Relaxed structures from a DFT study of interstitial F at the 30° Shockley partial in Si (Fd-3m)

They can include metastable forms and reference structures, such as a clean host or a free molecule. Learned potentials proposed many of the starting structures, and made any amorphous part.

The defect in the perfect supercell (FSi576, charge -3), relaxed in r2SCAN:
577
Lattice="20.0042 -18.8602 0 20.0042 18.8602 0 0 0 15.3993" pbc="T T T"
Si 20.004 -16.502 0.001
Si 22.227 -15.719 0.002
Si 22.227 -13.36 0.001
Si 15.562 -13.347 0.001
Si 17.786 -12.567 0
Si 24.45 -12.577 0.001
Si 11.113 -10.21 0
Si 17.785 -10.211 0
Si 24.45 -10.218 0
Si 13.336 -9.428 0
Si 20.008 -9.429 -0.001
Si 26.672 -9.436 0.001
Si 13.337 -7.071 0
Si 20.009 -7.073 -0.002
Si 8.889 -6.288 0.001
Si 15.56 -6.288 0
Si 28.907 -6.294 0.003
Si 8.889 -3.931 0
Si 15.561 -3.932 0
Si 22.23 -3.93 -0.001
Si 35.554 -3.926 0.004
Si 4.441 -3.147 0.001
Si 11.112 -3.148 0
Si 17.784 -3.148 0
Si 24.451 -3.143 -0.001
Si 4.442 -0.79 0.001
Si 11.113 -0.792 0
Si 17.784 -0.792 0
Si 24.45 -0.785 -0.001
Si 37.788 -0.784 0.004
Si 31.102 -0.687 0.026
Si 0.001 -0.002 0.003
Si 6.665 -0.008 0.001
Si 13.337 -0.009 0
Si 20.006 -0.004 0
Si 26.67 0.005 0.001
Si 33.346 0.032 0.009
Si 6.664 2.348 0
Si 13.338 2.347 0.001
Si 20.006 2.354 0
Si 26.671 2.363 0
Si 33.344 2.384 0.005
Si 8.887 3.128 0.001
Si 15.562 3.126 0.001
Si 22.227 3.142 0
Si 28.889 3.159 0.003
Si 35.569 3.158 0.003
Si 8.885 5.483 0.002
Si 15.565 5.481 0.003
Si 22.227 5.499 0
Si 28.892 5.514 0.001
Si 11.11 6.257 0.005
Si 17.784 6.278 0.001
Si 24.449 6.287 0.001
Si 31.117 6.294 0.001
Si 11.109 8.609 0.007
Si 17.785 8.636 0.003
Si 24.448 8.645 0.001
Si 13.354 9.33 0.029
Si 20.005 9.426 0.002
Si 26.67 9.433 0.001
Si 20.002 11.784 0.001
Si 26.669 11.789 0.001
Si 22.224 12.571 0.001
Si 22.223 14.928 0.001
Si 17.776 15.714 0.002
Si 31.077 -3.027 0.068
Si 13.379 11.668 0.068
Si 18.894 -15.715 1.926
Si 18.894 -13.357 1.926
Si 25.56 -13.364 1.926
Si 14.448 -12.566 1.927
Si 21.116 -12.574 1.926
Si 14.449 -10.21 1.925
Si 21.116 -10.216 1.925
Si 27.782 -10.224 1.924
Si 10 -9.427 1.925
Si 16.672 -9.428 1.925
Si 23.339 -9.431 1.925
Si 10.001 -7.071 1.925
Si 16.673 -7.072 1.924
Si 23.34 -7.073 1.923
Si 30.005 -7.087 1.929
Si 12.224 -6.288 1.925
Si 18.896 -6.289 1.924
Si 25.564 -6.289 1.923
Si 32.222 -6.296 1.917
Si 5.553 -3.93 1.926
Si 12.225 -3.932 1.925
Si 18.897 -3.933 1.924
Si 25.563 -3.93 1.923
Si 32.237 -3.925 1.915
Si 7.777 -3.147 1.926
Si 14.448 -3.149 1.925
Si 21.118 -3.146 1.925
Si 27.788 -3.145 1.921
Si 34.454 -3.134 1.929
Si 1.112 -0.787 1.927
Si 7.777 -0.791 1.925
Si 14.449 -0.792 1.925
Si 21.118 -0.788 1.924
Si 27.782 -0.782 1.924
Si 34.454 -0.774 1.928
Si 3.334 -0.003 1.927
Si 10.001 -0.009 1.926
Si 16.672 -0.01 1.925
Si 23.339 -0.001 1.925
Si 36.677 0.005 1.928
Si 10.001 2.347 1.926
Si 16.674 2.346 1.927
Si 3.333 2.355 1.926
Si 23.339 2.357 1.925
Si 29.997 2.396 1.938
Si 36.675 2.363 1.926
Si 5.556 3.138 1.926
Si 12.226 3.127 1.927
Si 18.895 3.138 1.926
Si 25.559 3.146 1.926
Si 32.227 3.159 1.931
Si 12.227 5.482 1.93
Si 18.895 5.495 1.926
Si 25.56 5.503 1.925
Si 32.229 5.514 1.927
Si 14.457 6.246 1.938
Si 7.779 6.278 1.925
Si 21.116 6.284 1.926
Si 27.78 6.294 1.927
Si 21.116 8.642 1.927
Si 27.782 8.65 1.926
Si 10.002 9.414 1.926
Si 16.674 9.423 1.926
Si 23.337 9.43 1.926
Si 16.668 11.787 1.923
Si 23.336 11.787 1.926
Si 18.892 12.571 1.927
Si 25.557 12.574 1.926
Si 18.892 14.93 1.926
Si 21.114 15.715 1.927
Si 29.988 0.049 1.954
Si 14.47 8.593 1.955
Si 22.227 -13.361 3.85
Si 17.782 -10.215 3.849
Si 24.45 -10.218 3.849
Si 20.005 -9.431 3.85
Si 26.672 -9.434 3.849
Si 13.336 -7.071 3.85
Si 20.007 -7.074 3.849
Si 26.673 -7.076 3.848
Si 15.56 -6.289 3.849
Si 22.229 -6.289 3.849
Si 8.889 -3.93 3.85
Si 15.56 -3.933 3.849
Si 22.23 -3.931 3.849
Si 28.898 -3.932 3.846
Si 17.784 -3.151 3.849
Si 24.452 -3.145 3.849
Si 31.119 -3.146 3.844
Si 17.785 -0.795 3.848
Si 24.45 -0.787 3.85
Si 31.119 -0.782 3.849
Si 20.005 -0.004 3.849
Si 20.006 2.353 3.85
Si 22.227 3.142 3.85
Si 8.891 5.494 3.85
Si 22.227 5.5 3.85
Si 26.67 9.435 3.85
Si 13.336 11.786 3.845
Si 26.669 11.791 3.85
Si 15.557 12.573 3.848
Si 20.005 -16.503 3.85
Si 22.227 -15.719 3.85
Si 15.559 -13.356 3.85
Si 17.782 -12.573 3.85
Si 24.449 -12.576 3.85
Si 11.113 -10.21 3.85
Si 13.336 -9.428 3.85
Si 8.889 -6.287 3.85
Si 28.895 -6.29 3.85
Si 35.564 -3.929 3.852
Si 4.444 -3.145 3.852
Si 11.113 -3.148 3.85
Si 4.445 -0.788 3.851
Si 11.114 -0.792 3.85
Si 37.787 -0.785 3.851
Si 0.001 -0.001 3.851
Si 6.668 -0.004 3.851
Si 13.337 -0.01 3.85
Si 26.671 -0.001 3.85
Si 33.34 0.006 3.853
Si 13.338 2.346 3.852
Si 6.668 2.353 3.85
Si 26.671 2.359 3.85
Si 33.34 2.364 3.85
Si 8.89 3.137 3.85
Si 15.564 3.124 3.855
Si 35.563 3.146 3.85
Si 28.887 3.164 3.861
Si 15.566 5.478 3.861
Si 28.89 5.518 3.856
Si 11.114 6.276 3.851
Si 17.783 6.282 3.851
Si 24.449 6.288 3.85
Si 31.116 6.295 3.852
Si 11.116 8.635 3.852
Si 17.785 8.641 3.852
Si 24.449 8.645 3.85
Si 13.337 9.422 3.85
Si 20.006 9.428 3.852
Si 20.003 11.786 3.852
Si 22.225 12.572 3.852
Si 22.226 14.93 3.851
Si 17.781 15.717 3.851
Si 18.893 -15.717 5.775
Si 18.893 -13.359 5.774
Si 25.561 -13.362 5.774
Si 14.447 -12.571 5.775
Si 21.116 -12.575 5.775
Si 14.447 -10.214 5.774
Si 21.116 -10.217 5.774
Si 27.784 -10.221 5.774
Si 10 -9.425 5.775
Si 16.67 -9.43 5.774
Si 23.338 -9.432 5.774
Si 10.001 -7.07 5.775
Si 16.671 -7.073 5.774
Si 23.34 -7.075 5.774
Si 30.007 -7.078 5.774
Si 12.224 -6.287 5.775
Si 18.894 -6.29 5.774
Si 25.563 -6.289 5.774
Si 32.228 -6.29 5.774
Si 5.556 -3.929 5.775
Si 12.225 -3.932 5.774
Si 18.895 -3.934 5.774
Si 25.564 -3.932 5.774
Si 32.23 -3.93 5.775
Si 7.778 -3.146 5.775
Si 14.448 -3.15 5.774
Si 21.116 -3.147 5.773
Si 27.785 -3.145 5.774
Si 34.451 -3.141 5.776
Si 1.111 -0.787 5.775
Si 7.78 -0.789 5.775
Si 14.45 -0.794 5.774
Si 21.116 -0.789 5.774
Si 27.784 -0.787 5.774
Si 34.451 -0.783 5.775
Si 3.334 -0.002 5.775
Si 10.002 -0.006 5.775
Si 16.674 -0.015 5.774
Si 23.336 -0.002 5.774
Si 30.006 0.001 5.774
Si 36.674 0.001 5.775
Si 16.678 2.338 5.774
Si 3.334 2.355 5.775
Si 10.002 2.351 5.774
Si 23.337 2.356 5.774
Si 30.006 2.362 5.774
Si 36.675 2.359 5.775
Si 5.557 3.14 5.775
Si 12.226 3.134 5.775
Si 18.895 3.138 5.774
Si 25.558 3.144 5.774
Si 32.227 3.149 5.774
Si 12.227 5.491 5.775
Si 18.896 5.497 5.775
Si 25.559 5.503 5.775
Si 32.228 5.507 5.774
Si 7.779 6.282 5.774
Si 14.448 6.278 5.775
Si 21.117 6.285 5.775
Si 27.776 6.303 5.775
Si 14.448 8.64 5.775
Si 21.118 8.643 5.776
Si 27.78 8.656 5.775
Si 10.003 9.424 5.774
Si 16.67 9.428 5.775
Si 23.338 9.43 5.776
Si 16.668 11.786 5.776
Si 23.337 11.788 5.776
Si 18.89 12.573 5.776
Si 25.559 12.575 5.776
Si 18.891 14.93 5.775
Si 21.114 15.716 5.776
Si 20.005 -16.503 7.699
Si 22.227 -15.718 7.7
Si 15.559 -13.356 7.699
Si 22.227 -13.361 7.699
Si 17.782 -12.573 7.699
Si 24.449 -12.576 7.699
Si 11.113 -10.21 7.699
Si 17.782 -10.215 7.698
Si 24.449 -10.218 7.698
Si 13.336 -9.428 7.699
Si 20.004 -9.431 7.698
Si 26.672 -9.434 7.699
Si 13.337 -7.071 7.699
Si 20.006 -7.074 7.698
Si 26.673 -7.076 7.699
Si 8.889 -6.287 7.7
Si 15.56 -6.289 7.699
Si 22.228 -6.289 7.698
Si 28.894 -6.29 7.698
Si 8.89 -3.93 7.7
Si 15.561 -3.932 7.699
Si 22.229 -3.931 7.698
Si 28.897 -3.932 7.701
Si 35.563 -3.929 7.699
Si 17.784 -3.15 7.699
Si 4.443 -3.145 7.7
Si 11.113 -3.148 7.7
Si 24.451 -3.145 7.698
Si 31.118 -3.145 7.704
Si 4.445 -0.788 7.7
Si 11.114 -0.792 7.699
Si 17.784 -0.794 7.699
Si 24.448 -0.787 7.697
Si 31.117 -0.782 7.699
Si 37.786 -0.785 7.7
Si 0 -0.001 7.7
Si 6.668 -0.004 7.7
Si 13.337 -0.01 7.699
Si 20.005 -0.004 7.699
Si 26.669 -0.001 7.697
Si 33.338 0.006 7.698
Si 13.338 2.346 7.697
Si 6.668 2.353 7.699
Si 20.006 2.353 7.699
Si 26.671 2.359 7.698
Si 33.34 2.364 7.699
Si 8.89 3.137 7.699
Si 15.564 3.123 7.693
Si 22.227 3.142 7.699
Si 35.563 3.146 7.699
Si 28.888 3.162 7.689
Si 8.891 5.495 7.699
Si 15.567 5.477 7.689
Si 22.227 5.499 7.7
Si 28.89 5.516 7.694
Si 11.114 6.277 7.699
Si 17.783 6.282 7.699
Si 24.448 6.288 7.699
Si 31.116 6.295 7.697
Si 11.114 8.635 7.697
Si 17.783 8.642 7.699
Si 24.449 8.645 7.7
Si 13.335 9.423 7.7
Si 20.005 9.428 7.699
Si 26.669 9.436 7.701
Si 13.335 11.786 7.705
Si 20.002 11.787 7.7
Si 26.67 11.792 7.701
Si 15.556 12.573 7.703
Si 22.224 12.572 7.7
Si 22.225 14.93 7.7
Si 17.781 15.717 7.701
Si 18.894 -15.715 9.624
Si 18.894 -13.357 9.624
Si 25.56 -13.364 9.623
Si 14.448 -12.566 9.623
Si 21.116 -12.574 9.624
Si 14.449 -10.21 9.624
Si 21.116 -10.216 9.622
Si 27.781 -10.224 9.621
Si 10.001 -9.427 9.624
Si 16.672 -9.428 9.624
Si 23.338 -9.432 9.622
Si 10.002 -7.071 9.625
Si 16.673 -7.072 9.624
Si 23.34 -7.074 9.623
Si 30.004 -7.086 9.62
Si 12.225 -6.288 9.625
Si 18.896 -6.289 9.624
Si 25.561 -6.289 9.623
Si 32.221 -6.295 9.634
Si 5.553 -3.93 9.625
Si 12.226 -3.932 9.624
Si 18.897 -3.933 9.624
Si 25.561 -3.93 9.623
Si 32.236 -3.925 9.632
Si 7.777 -3.147 9.625
Si 14.449 -3.149 9.624
Si 21.118 -3.146 9.623
Si 27.785 -3.146 9.626
Si 34.453 -3.133 9.62
Si 1.111 -0.788 9.624
Si 7.778 -0.791 9.624
Si 14.45 -0.792 9.624
Si 21.117 -0.788 9.623
Si 27.78 -0.783 9.623
Si 34.452 -0.774 9.623
Si 3.334 -0.003 9.624
Si 10.001 -0.009 9.624
Si 16.672 -0.01 9.623
Si 23.338 -0.001 9.623
Si 29.985 0.047 9.594
Si 36.676 0.005 9.625
Si 10.001 2.347 9.623
Si 16.674 2.347 9.622
Si 3.333 2.355 9.624
Si 23.339 2.357 9.623
Si 29.997 2.394 9.612
Si 36.675 2.363 9.624
Si 5.556 3.138 9.624
Si 12.225 3.127 9.622
Si 18.894 3.138 9.624
Si 25.559 3.146 9.623
Si 32.227 3.159 9.619
Si 12.226 5.481 9.618
Si 18.895 5.495 9.623
Si 25.56 5.503 9.624
Si 32.228 5.514 9.622
Si 14.457 6.245 9.611
Si 7.779 6.278 9.624
Si 21.115 6.284 9.624
Si 27.78 6.294 9.622
Si 14.467 8.591 9.595
Si 21.115 8.642 9.624
Si 27.782 8.65 9.624
Si 10 9.415 9.621
Si 16.672 9.423 9.625
Si 23.337 9.429 9.625
Si 16.666 11.786 9.628
Si 23.335 11.787 9.625
Si 18.891 12.571 9.626
Si 25.557 12.574 9.625
Si 18.89 14.93 9.626
Si 21.113 15.714 9.626
Si 20.004 -16.502 11.549
Si 22.227 -15.719 11.548
Si 22.227 -13.36 11.548
Si 15.562 -13.347 11.548
Si 17.786 -12.567 11.549
Si 24.449 -12.577 11.548
Si 11.113 -10.21 11.549
Si 17.785 -10.212 11.548
Si 24.449 -10.217 11.546
Si 13.337 -9.428 11.549
Si 20.008 -9.429 11.549
Si 26.671 -9.436 11.546
Si 13.337 -7.071 11.549
Si 20.009 -7.072 11.549
Si 26.677 -7.073 11.547
Si 8.889 -6.287 11.55
Si 15.561 -6.288 11.549
Si 22.231 -6.287 11.549
Si 28.904 -6.294 11.545
Si 8.889 -3.931 11.549
Si 15.561 -3.932 11.549
Si 22.23 -3.93 11.548
Si 35.551 -3.925 11.547
Si 11.113 -3.148 11.549
Si 17.784 -3.149 11.549
Si 24.451 -3.143 11.548
Si 31.075 -3.03 11.482
Si 11.113 -0.792 11.549
Si 17.785 -0.792 11.548
Si 24.449 -0.785 11.547
Si 37.786 -0.783 11.549
Si 31.101 -0.691 11.521
Si 0 -0.002 11.549
Si 6.665 -0.008 11.549
Si 13.337 -0.009 11.549
Si 20.006 -0.004 11.549
Si 26.669 0.005 11.547
Si 33.345 0.031 11.543
Si 6.664 2.348 11.549
Si 13.337 2.347 11.548
Si 20.006 2.354 11.549
Si 26.671 2.363 11.548
Si 33.343 2.384 11.545
Si 8.887 3.128 11.548
Si 15.562 3.127 11.548
Si 22.227 3.142 11.549
Si 28.889 3.159 11.546
Si 35.569 3.158 11.548
Si 8.885 5.482 11.546
Si 15.565 5.482 11.546
Si 22.227 5.499 11.549
Si 28.892 5.514 11.548
Si 11.11 6.256 11.545
Si 17.783 6.278 11.549
Si 24.448 6.287 11.549
Si 31.116 6.294 11.549
Si 11.108 8.609 11.54
Si 17.784 8.636 11.548
Si 24.448 8.645 11.549
Si 13.352 9.326 11.523
Si 20.004 9.426 11.55
Si 26.67 9.433 11.549
Si 13.377 11.666 11.48
Si 26.67 11.789 11.55
Si 28.897 -3.925 11.557
Si 4.441 -3.147 11.551
Si 4.442 -0.79 11.55
Si 20.003 11.784 11.55
Si 15.553 12.566 11.561
Si 22.224 12.571 11.55
Si 22.223 14.928 11.551
Si 17.774 15.714 11.552
Si 18.907 -15.698 13.475
Si 25.547 -13.381 13.474
Si 18.902 -13.345 13.474
Si 14.449 -12.567 13.475
Si 21.124 -12.567 13.474
Si 27.746 -10.266 13.472
Si 14.449 -10.211 13.474
Si 21.122 -10.211 13.473
Si 10 -9.427 13.475
Si 16.672 -9.428 13.474
Si 23.343 -9.428 13.473
Si 29.926 -7.189 13.472
Si 10.001 -7.071 13.475
Si 16.673 -7.072 13.474
Si 23.344 -7.071 13.473
Si 32.229 -6.867 13.473
Si 12.224 -6.288 13.474
Si 18.896 -6.288 13.473
Si 25.569 -6.286 13.473
F 32.239 -5.11 13.476
Si 5.553 -3.931 13.475
Si 12.225 -3.932 13.474
Si 18.896 -3.932 13.473
Si 25.562 -3.928 13.473
Si 32.23 -3.353 13.475
Si 7.777 -3.147 13.475
Si 14.449 -3.149 13.474
Si 21.118 -3.145 13.473
Si 27.78 -3.134 13.473
Si 34.533 -3.027 13.477
Si 1.106 -0.791 13.475
Si 7.777 -0.791 13.475
Si 14.45 -0.792 13.474
Si 21.118 -0.788 13.473
Si 27.779 -0.774 13.473
Si 34.487 -0.689 13.475
Si 3.328 -0.008 13.475
Si 10.001 -0.009 13.474
Si 16.673 -0.01 13.474
Si 23.339 -0.001 13.474
Si 29.994 0.033 13.474
Si 36.713 0.048 13.477
Si 3.326 2.348 13.474
Si 10.001 2.347 13.474
Si 16.674 2.346 13.474
Si 23.338 2.357 13.474
Si 30 2.385 13.474
Si 36.692 2.395 13.475
Si 5.548 3.126 13.474
Si 12.225 3.129 13.474
Si 18.895 3.137 13.474
Si 25.559 3.146 13.474
Si 32.228 3.156 13.475
Si 12.226 5.484 13.474
Si 18.895 5.495 13.474
Si 25.559 5.504 13.474
Si 32.229 5.512 13.474
Si 7.763 6.247 13.474
Si 14.454 6.255 13.475
Si 21.116 6.284 13.475
Si 27.78 6.295 13.474
Si 14.46 8.607 13.475
Si 21.115 8.642 13.475
Si 27.781 8.651 13.475
Si 9.968 9.331 13.474
Si 16.674 9.415 13.475
Si 23.336 9.429 13.475
Si 16.673 11.774 13.475
Si 23.335 11.787 13.475
Si 18.892 12.569 13.476
Si 25.558 12.573 13.475
Si 18.885 14.927 13.475
Si 21.11 15.712 13.476
Si 26.68 -7.073 15.397
Si 22.231 -6.287 15.398
Si 28.9 -3.926 15.388
Si 15.556 12.566 15.391
